Relaxed structures from a DFT study of the reaction W(CO)5* → W(CO)4* + CO* (further dissociation; following W(CO)6 → W(CO)5* + CO*; the grafted W is bonded to three Ir of the surface) on bare Ir(111)

They can include metastable forms and reference structures, such as a clean host or a free molecule. Learned potentials proposed many of the starting structures, and made any amorphous part.

A slab (C6Ir64O6W), relaxed in r2SCAN+rVV10 with the first 32 atoms held:
77
Lattice="10.8437 0 0 -5.4218 9.3909 0 0 0 25" pbc="T T F"
Ir 0 1.565 6
Ir 2.711 1.565 6
Ir 5.422 1.565 6
Ir 8.133 1.565 6
Ir -1.355 3.913 6
Ir 1.355 3.913 6
Ir 4.066 3.913 6
Ir 6.777 3.913 6
Ir -2.711 6.261 6
Ir 0 6.261 6
Ir 2.711 6.261 6
Ir 5.422 6.261 6
Ir -4.066 8.608 6
Ir -1.355 8.608 6
Ir 1.355 8.608 6
Ir 4.066 8.608 6
Ir 1.355 0.783 8.213
Ir 4.066 0.783 8.213
Ir 6.777 0.783 8.213
Ir 9.488 0.783 8.213
Ir 0 3.13 8.213
Ir 2.711 3.13 8.213
Ir 5.422 3.13 8.213
Ir 8.133 3.13 8.213
Ir -1.356 5.478 8.213
Ir 1.355 5.478 8.213
Ir 4.066 5.478 8.213
Ir 6.777 5.478 8.213
Ir -2.711 7.826 8.213
Ir 0 7.826 8.213
Ir 2.711 7.826 8.213
Ir 5.422 7.826 8.213
Ir 0.004 0.022 10.406
Ir 2.702 0.021 10.406
Ir -1.338 2.336 10.412
Ir 4.044 2.336 10.412
Ir 6.776 2.344 10.387
Ir 1.354 2.364 10.4
Ir -2.705 4.687 10.384
Ir 0.004 4.687 10.382
Ir 2.701 4.687 10.382
Ir 5.409 4.687 10.384
Ir 1.354 7.041 10.382
Ir -4.069 7.05 10.382
Ir -1.354 7.051 10.385
Ir 4.062 7.052 10.383
Ir -0.009 9.384 10.381
Ir 2.715 9.385 10.38
Ir 5.445 1.559 12.556
Ir 8.108 1.559 12.555
Ir -1.382 3.929 12.562
Ir 1.356 3.927 12.574
Ir 4.094 3.93 12.562
Ir 6.778 3.913 12.563
Ir -2.715 6.248 12.562
Ir -0.032 6.238 12.625
Ir 2.742 6.24 12.624
Ir 5.425 6.247 12.562
Ir -4.067 8.56 12.556
Ir -1.365 8.592 12.55
Ir 1.356 8.633 12.636
Ir 4.077 8.592 12.551
Ir -0.034 1.524 12.772
Ir 2.747 1.523 12.773
C 1.353 7.054 14.005
C 3.041 1.243 14.768
C -0.34 1.256 14.766
W 1.358 2.611 14.883
O 1.353 7.004 15.191
O 3.808 0.617 15.399
O 9.728 0.647 15.401
C 0.004 3.911 15.682
C 2.715 3.905 15.684
O -0.731 4.635 16.169
O 3.452 4.627 16.171
C 1.355 1.699 16.685
O 1.353 1.119 17.667

A slab (C6Ir64O6W), relaxed in r2SCAN+rVV10 with the first 32 atoms held:
77
Lattice="10.8437 0 0 -5.4218 9.3909 0 0 0 25" pbc="T T F"
Ir 0 1.565 6
Ir 2.711 1.565 6
Ir 5.422 1.565 6
Ir 8.133 1.565 6
Ir -1.355 3.913 6
Ir 1.355 3.913 6
Ir 4.066 3.913 6
Ir 6.777 3.913 6
Ir -2.711 6.261 6
Ir 0 6.261 6
Ir 2.711 6.261 6
Ir 5.422 6.261 6
Ir -4.066 8.608 6
Ir -1.355 8.608 6
Ir 1.355 8.608 6
Ir 4.066 8.608 6
Ir 1.355 0.783 8.213
Ir 4.066 0.783 8.213
Ir 6.777 0.783 8.213
Ir 9.488 0.783 8.213
Ir 0 3.13 8.213
Ir 2.711 3.13 8.213
Ir 5.422 3.13 8.213
Ir 8.133 3.13 8.213
Ir -1.356 5.478 8.213
Ir 1.355 5.478 8.213
Ir 4.066 5.478 8.213
Ir 6.777 5.478 8.213
Ir -2.711 7.826 8.213
Ir 0 7.826 8.213
Ir 2.711 7.826 8.213
Ir 5.422 7.826 8.213
Ir -0.007 0.014 10.384
Ir 2.716 0.001 10.383
Ir 5.409 -0.001 10.38
Ir 8.125 0.004 10.388
Ir -1.36 2.373 10.411
Ir 1.349 2.36 10.383
Ir 4.061 2.351 10.382
Ir 6.772 2.359 10.38
Ir -2.693 4.693 10.407
Ir 0.011 4.688 10.4
Ir 2.697 4.695 10.384
Ir 5.423 4.691 10.383
Ir -4.064 7.042 10.383
Ir -1.345 7.029 10.407
Ir 1.331 7.034 10.412
Ir 4.05 7.042 10.384
Ir -0.001 1.534 12.561
Ir 2.676 1.548 12.624
Ir 8.114 1.546 12.556
Ir 5.441 1.554 12.634
Ir 1.366 3.906 12.574
Ir 6.769 3.931 12.55
Ir 4.064 3.953 12.624
Ir -2.752 6.284 12.555
Ir 2.737 6.277 12.562
Ir 5.413 6.269 12.562
Ir -4.078 8.612 12.561
Ir -1.376 8.607 12.55
Ir 1.363 8.635 12.556
Ir 4.068 8.608 12.562
Ir -1.406 3.901 12.777
Ir -0.015 6.313 12.77
C 4.069 2.345 14.004
C -1.791 3.766 14.764
C -0.109 6.719 14.768
W 0.227 4.581 14.885
O 4.027 2.372 15.189
O 8.144 3.389 15.405
O -0.263 7.702 15.39
C 0.683 2.762 15.688
C 2.024 5.113 15.688
O 0.941 1.763 16.176
O 3.017 5.395 16.174
C -0.576 5.032 16.682
O -1.086 5.318 17.66

A slab (C6Ir64O6W), relaxed in r2SCAN+rVV10 with the first 32 atoms held:
77
Lattice="10.8437 0 0 -5.4218 9.3909 0 0 0 25" pbc="T T F"
Ir 0 1.565 6
Ir 2.711 1.565 6
Ir 5.422 1.565 6
Ir 8.133 1.565 6
Ir -1.355 3.913 6
Ir 1.355 3.913 6
Ir 4.066 3.913 6
Ir 6.777 3.913 6
Ir -2.711 6.261 6
Ir 0 6.261 6
Ir 2.711 6.261 6
Ir 5.422 6.261 6
Ir -4.066 8.608 6
Ir -1.355 8.608 6
Ir 1.355 8.608 6
Ir 4.066 8.608 6
Ir 1.355 0.783 8.213
Ir 4.066 0.783 8.213
Ir 6.777 0.783 8.213
Ir 9.488 0.783 8.213
Ir 0 3.13 8.213
Ir 2.711 3.13 8.213
Ir 5.422 3.13 8.213
Ir 8.133 3.13 8.213
Ir -1.356 5.478 8.213
Ir 1.355 5.478 8.213
Ir 4.066 5.478 8.213
Ir 6.777 5.478 8.213
Ir -2.711 7.826 8.213
Ir 0 7.826 8.213
Ir 2.711 7.826 8.213
Ir 5.422 7.826 8.213
Ir 0.004 0.022 10.406
Ir 2.702 0.021 10.406
Ir -1.338 2.336 10.412
Ir 4.044 2.337 10.412
Ir 6.776 2.344 10.387
Ir 1.354 2.363 10.4
Ir -2.705 4.687 10.384
Ir 0.005 4.687 10.382
Ir 2.701 4.687 10.382
Ir 5.409 4.687 10.383
Ir 1.354 7.041 10.382
Ir -4.069 7.05 10.383
Ir -1.354 7.051 10.384
Ir 4.062 7.052 10.383
Ir -0.009 9.384 10.381
Ir 2.715 9.385 10.38
Ir 5.445 1.559 12.556
Ir 8.108 1.559 12.556
Ir -1.382 3.929 12.562
Ir 1.356 3.927 12.574
Ir 4.094 3.93 12.562
Ir 6.778 3.913 12.563
Ir -2.715 6.248 12.562
Ir -0.032 6.238 12.625
Ir 2.742 6.24 12.624
Ir 5.425 6.247 12.562
Ir -4.067 8.56 12.556
Ir -1.365 8.592 12.55
Ir 1.356 8.633 12.636
Ir 4.077 8.591 12.551
Ir -0.035 1.524 12.772
Ir 2.747 1.523 12.773
C 1.353 7.054 14.006
C 3.044 1.247 14.768
C -0.34 1.254 14.766
W 1.355 2.61 14.883
O 1.353 7.003 15.191
O 3.815 0.628 15.4
O 9.727 0.643 15.4
C -0.001 3.905 15.684
C 2.712 3.903 15.685
O -0.738 4.628 16.171
O 3.45 4.625 16.171
C 1.353 1.694 16.684
O 1.351 1.112 17.664

A slab (C6Ir64O6W), relaxed in r2SCAN+rVV10 with the first 32 atoms held:
77
Lattice="10.8437 0 0 -5.4218 9.3909 0 0 0 25" pbc="T T F"
Ir 0 1.565 6
Ir 2.711 1.565 6
Ir 5.422 1.565 6
Ir 8.133 1.565 6
Ir -1.356 3.913 6
Ir 1.356 3.913 6
Ir 4.066 3.913 6
Ir 6.777 3.913 6
Ir -2.711 6.261 6
Ir 0 6.261 6
Ir 2.711 6.261 6
Ir 5.422 6.261 6
Ir -4.066 8.608 6
Ir -1.356 8.608 6
Ir 1.356 8.608 6
Ir 4.066 8.608 6
Ir 1.356 0.783 8.214
Ir 4.066 0.783 8.214
Ir 6.777 0.783 8.214
Ir 9.488 0.783 8.214
Ir 0 3.13 8.214
Ir 2.711 3.13 8.214
Ir 5.422 3.13 8.214
Ir 8.133 3.13 8.214
Ir -1.356 5.478 8.214
Ir 1.356 5.478 8.214
Ir 4.066 5.478 8.214
Ir 6.777 5.478 8.214
Ir -2.711 7.826 8.214
Ir 0 7.826 8.214
Ir 2.711 7.826 8.214
Ir 5.422 7.826 8.214
Ir 6.775 2.345 10.377
Ir -1.348 2.359 10.386
Ir 1.353 2.358 10.39
Ir 4.055 2.357 10.385
Ir -2.699 4.696 10.382
Ir 0.02 4.712 10.433
Ir 2.687 4.71 10.433
Ir 5.405 4.696 10.382
Ir -1.335 7.029 10.411
Ir 4.04 7.029 10.411
Ir 6.775 7.038 10.386
Ir 1.353 7.051 10.405
Ir -2.707 9.39 10.386
Ir -0.004 9.377 10.379
Ir 2.709 9.378 10.379
Ir 5.411 9.389 10.387
Ir -0.017 1.531 12.555
Ir 2.728 1.532 12.555
Ir 5.428 1.568 12.555
Ir 8.127 1.569 12.556
Ir -1.391 3.889 12.556
Ir 4.102 3.889 12.557
Ir 6.777 3.903 12.554
Ir -2.736 6.255 12.554
Ir 5.448 6.254 12.553
Ir -4.065 8.603 12.562
Ir -1.38 8.624 12.555
Ir 4.091 8.625 12.556
Ir 1.355 8.677 12.578
Ir 1.357 3.845 12.781
Ir -0.046 6.244 12.777
Ir 2.758 6.244 12.773
C 1.355 3.556 14.595
C -0.408 6.097 14.759
C 3.12 6.097 14.761
W 1.36 7.387 14.873
O -1.216 5.57 15.428
O 3.93 5.564 15.422
O 1.354 3.37 15.728
C 0.026 8.696 15.671
C 2.696 8.693 15.67
O 4.73 0.05 16.156
O 8.833 0.051 16.153
C 1.359 6.474 16.675
O 1.357 5.917 17.67

A slab (C6Ir64O6W), relaxed in r2SCAN+rVV10 with the first 32 atoms held:
77
Lattice="10.8437 0 0 -5.4218 9.3909 0 0 0 25" pbc="T T F"
Ir 0 1.565 6
Ir 2.711 1.565 6
Ir 5.422 1.565 6
Ir 8.133 1.565 6
Ir -1.356 3.913 6
Ir 1.356 3.913 6
Ir 4.066 3.913 6
Ir 6.777 3.913 6
Ir -2.711 6.261 6
Ir 0 6.261 6
Ir 2.711 6.261 6
Ir 5.422 6.261 6
Ir -4.066 8.608 6
Ir -1.356 8.608 6
Ir 1.356 8.608 6
Ir 4.066 8.608 6
Ir 1.356 0.783 8.214
Ir 4.066 0.783 8.214
Ir 6.777 0.783 8.214
Ir 9.488 0.783 8.214
Ir 0 3.13 8.214
Ir 2.711 3.13 8.214
Ir 5.422 3.13 8.214
Ir 8.133 3.13 8.214
Ir -1.356 5.478 8.214
Ir 1.356 5.478 8.214
Ir 4.066 5.478 8.214
Ir 6.777 5.478 8.214
Ir -2.711 7.826 8.214
Ir 0 7.826 8.214
Ir 2.711 7.826 8.214
Ir 5.422 7.826 8.214
Ir 2.708 0.011 10.382
Ir 5.398 0.006 10.351
Ir 8.132 0.002 10.375
Ir 10.832 0 10.399
Ir 4.056 2.347 10.383
Ir 6.769 2.337 10.391
Ir -1.353 2.358 10.387
Ir 1.357 2.357 10.4
Ir -2.697 4.7 10.391
Ir 0.01 4.704 10.424
Ir 2.691 4.7 10.425
Ir 5.41 4.694 10.384
Ir -4.064 7.044 10.382
Ir -1.343 7.05 10.412
Ir 1.328 7.022 10.408
Ir 4.044 7.038 10.41
Ir 1.378 8.611 12.507
Ir -0.007 1.539 12.561
Ir 2.703 1.55 12.553
Ir 8.167 1.597 12.557
Ir -1.378 3.893 12.562
Ir 4.102 3.897 12.56
Ir 6.771 3.906 12.562
Ir -2.736 6.263 12.56
Ir 2.757 6.278 12.646
Ir 5.455 6.253 12.556
Ir -4.06 8.6 12.564
Ir 4.065 8.606 12.634
Ir 5.44 1.584 12.679
Ir -1.376 8.617 12.66
Ir 1.379 3.865 12.799
Ir -0.023 6.232 12.876
C 0.094 9.36 13.939
C 1.43 3.706 14.626
C -0.45 6.131 14.655
W 2.221 7.88 14.819
O 0.397 9.139 15.14
C 3.423 6.333 15.174
C 3.62 9.083 15.494
O 4.065 5.47 15.602
O -0.793 6.024 15.749
O 1.462 3.62 15.769
O 9.831 0.41 15.932
C 1.795 7.364 16.752
O 1.59 7.025 17.82

A slab (C6Ir64O6W), relaxed in r2SCAN+rVV10 with the first 32 atoms held:
77
Lattice="10.8437 0 0 -5.4218 9.3909 0 0 0 25" pbc="T T F"
Ir 0 1.565 6
Ir 2.711 1.565 6
Ir 5.422 1.565 6
Ir 8.133 1.565 6
Ir -1.356 3.913 6
Ir 1.356 3.913 6
Ir 4.066 3.913 6
Ir 6.777 3.913 6
Ir -2.711 6.261 6
Ir 0 6.261 6
Ir 2.711 6.261 6
Ir 5.422 6.261 6
Ir -4.066 8.608 6
Ir -1.356 8.608 6
Ir 1.356 8.608 6
Ir 4.066 8.608 6
Ir 1.356 0.783 8.214
Ir 4.066 0.783 8.214
Ir 6.777 0.783 8.214
Ir 9.488 0.783 8.214
Ir 0 3.13 8.214
Ir 2.711 3.13 8.214
Ir 5.422 3.13 8.214
Ir 8.133 3.13 8.214
Ir -1.356 5.478 8.214
Ir 1.356 5.478 8.214
Ir 4.066 5.478 8.214
Ir 6.777 5.478 8.214
Ir -2.711 7.826 8.214
Ir 0 7.826 8.214
Ir 2.711 7.826 8.214
Ir 5.422 7.826 8.214
Ir 10.84 0.001 10.384
Ir 4.057 2.345 10.38
Ir 6.768 2.341 10.378
Ir -1.353 2.359 10.382
Ir 1.355 2.356 10.392
Ir -2.697 4.706 10.386
Ir 0.011 4.709 10.432
Ir 2.685 4.695 10.409
Ir 5.41 4.694 10.378
Ir -4.058 7.044 10.382
Ir -1.34 7.05 10.433
Ir 1.345 7.038 10.397
Ir 4.042 7.038 10.394
Ir -2.707 9.39 10.393
Ir -0.016 9.371 10.409
Ir 2.692 9.378 10.395
Ir 2.713 1.566 12.544
Ir -0.025 1.538 12.555
Ir 5.433 1.591 12.554
Ir 8.134 1.577 12.555
Ir -1.389 3.893 12.559
Ir 4.095 3.911 12.555
Ir 6.771 3.911 12.555
Ir -2.745 6.242 12.559
Ir 2.768 6.235 12.598
Ir 5.431 6.255 12.554
Ir -4.101 8.601 12.555
Ir 4.075 8.613 12.571
Ir 1.362 8.672 12.6
Ir 1.365 3.853 12.804
Ir -0.019 6.25 12.801
Ir -1.401 8.645 12.804
C 1.456 3.613 14.618
C -1.565 8.846 14.618
C -0.313 6.081 14.736
W 1.633 7.202 14.78
C 3.416 6.603 15.442
C 1.994 9.048 15.445
O -1.102 5.627 15.48
O 1.524 3.459 15.755
O -1.665 8.983 15.755
O 7.581 0.711 15.869
O 4.415 6.223 15.865
C 1.125 6.904 16.709
O 0.812 6.72 17.792

A slab (C6Ir64O6W), relaxed in r2SCAN+rVV10 with the first 32 atoms held:
77
Lattice="10.8437 0 0 -5.4218 9.3909 0 0 0 25" pbc="T T F"
Ir 0 1.565 6
Ir 2.711 1.565 6
Ir 5.422 1.565 6
Ir 8.133 1.565 6
Ir -1.356 3.913 6
Ir 1.356 3.913 6
Ir 4.066 3.913 6
Ir 6.777 3.913 6
Ir -2.711 6.261 6
Ir 0 6.261 6
Ir 2.711 6.261 6
Ir 5.422 6.261 6
Ir -4.066 8.608 6
Ir -1.356 8.608 6
Ir 1.356 8.608 6
Ir 4.066 8.608 6
Ir 1.356 0.783 8.214
Ir 4.066 0.783 8.214
Ir 6.777 0.783 8.214
Ir 9.488 0.783 8.214
Ir 0 3.13 8.214
Ir 2.711 3.13 8.214
Ir 5.422 3.13 8.214
Ir 8.133 3.13 8.214
Ir -1.356 5.478 8.214
Ir 1.356 5.478 8.214
Ir 4.066 5.478 8.214
Ir 6.777 5.478 8.214
Ir -2.711 7.826 8.214
Ir 0 7.826 8.214
Ir 2.711 7.826 8.214
Ir 5.422 7.826 8.214
Ir 2.713 0 10.387
Ir 10.833 0.002 10.387
Ir 6.779 2.343 10.381
Ir -1.35 2.358 10.39
Ir 1.353 2.359 10.394
Ir 4.057 2.359 10.386
Ir -2.696 4.697 10.383
Ir 0.013 4.708 10.424
Ir 2.687 4.706 10.424
Ir 5.406 4.695 10.382
Ir -4.065 7.04 10.38
Ir -1.342 7.034 10.397
Ir 1.338 7.035 10.444
Ir 4.048 7.04 10.406
Ir -0.012 9.385 10.359
Ir 2.704 9.374 10.393
Ir 5.471 6.254 12.546
Ir -1.36 8.63 12.55
Ir -0.01 1.534 12.551
Ir 2.729 1.532 12.556
Ir 5.431 1.558 12.552
Ir 8.13 1.581 12.565
Ir -1.386 3.897 12.559
Ir 4.101 3.881 12.556
Ir 6.779 3.904 12.555
Ir -2.732 6.257 12.554
Ir -4.065 8.602 12.554
Ir 1.345 8.645 12.587
Ir 4.086 8.621 12.607
Ir 2.785 6.245 12.739
Ir 1.362 3.861 12.776
Ir -0.036 6.278 12.87
C 1.273 3.62 14.597
C -0.422 6.248 14.658
C 3.275 6.013 14.772
W 2.47 7.969 14.819
O 3.75 5.1 15.34
C 4.19 8.675 15.482
C 7.049 0.263 15.59
O 1.195 3.471 15.731
O -0.718 6.208 15.77
O 5.181 9.083 15.903
O 6.57 1.173 16.091
C 2.06 7.237 16.663
O 1.839 6.777 17.683

A slab (C6Ir64O6W), relaxed in r2SCAN+rVV10 with the first 32 atoms held:
77
Lattice="10.8437 0 0 -5.4218 9.3909 0 0 0 25" pbc="T T F"
Ir 0 1.565 6
Ir 2.711 1.565 6
Ir 5.422 1.565 6
Ir 8.133 1.565 6
Ir -1.356 3.913 6
Ir 1.356 3.913 6
Ir 4.066 3.913 6
Ir 6.777 3.913 6
Ir -2.711 6.261 6
Ir 0 6.261 6
Ir 2.711 6.261 6
Ir 5.422 6.261 6
Ir -4.066 8.608 6
Ir -1.356 8.608 6
Ir 1.356 8.608 6
Ir 4.066 8.608 6
Ir 1.356 0.783 8.214
Ir 4.066 0.783 8.214
Ir 6.777 0.783 8.214
Ir 9.488 0.783 8.214
Ir 0 3.13 8.214
Ir 2.711 3.13 8.214
Ir 5.422 3.13 8.214
Ir 8.133 3.13 8.214
Ir -1.356 5.478 8.214
Ir 1.356 5.478 8.214
Ir 4.066 5.478 8.214
Ir 6.777 5.478 8.214
Ir -2.711 7.826 8.214
Ir 0 7.826 8.214
Ir 2.711 7.826 8.214
Ir 5.422 7.826 8.214
Ir -1.354 2.361 10.389
Ir 1.349 2.361 10.396
Ir 4.056 2.352 10.381
Ir 6.78 2.354 10.384
Ir -2.703 4.711 10.402
Ir 0.009 4.704 10.418
Ir 2.695 4.684 10.391
Ir 5.417 4.703 10.387
Ir -4.053 7.035 10.401
Ir -1.355 7.027 10.414
Ir 1.354 7.041 10.41
Ir 4.061 7.044 10.405
Ir -2.715 9.389 10.39
Ir -0.011 9.387 10.374
Ir 2.705 9.383 10.401
Ir 5.418 9.389 10.392
Ir 5.42 1.573 12.547
Ir -0.019 1.541 12.557
Ir 2.727 1.551 12.56
Ir 8.132 1.586 12.561
Ir -1.364 3.896 12.563
Ir 4.081 3.904 12.551
Ir 6.763 3.899 12.557
Ir 0.018 6.273 12.608
Ir 2.733 6.259 12.592
Ir 5.427 6.251 12.559
Ir -4.08 8.625 12.561
Ir -1.363 8.635 12.55
Ir 1.346 8.642 12.606
Ir 4.069 8.614 12.621
Ir 1.354 3.888 12.795
Ir -2.711 6.266 12.802
C 1.304 3.767 14.623
C -2.693 6.266 14.636
W 2.298 7.597 14.836
C 1.105 9.201 15.23
C 3.516 6.043 15.372
O 5.887 0.667 15.653
O 1.27 3.679 15.767
O 4.17 5.215 15.818
O -2.676 6.271 15.783
C 3.653 8.653 15.833
C 1.223 6.868 16.364
O 4.45 9.282 16.37
O 0.568 6.444 17.203
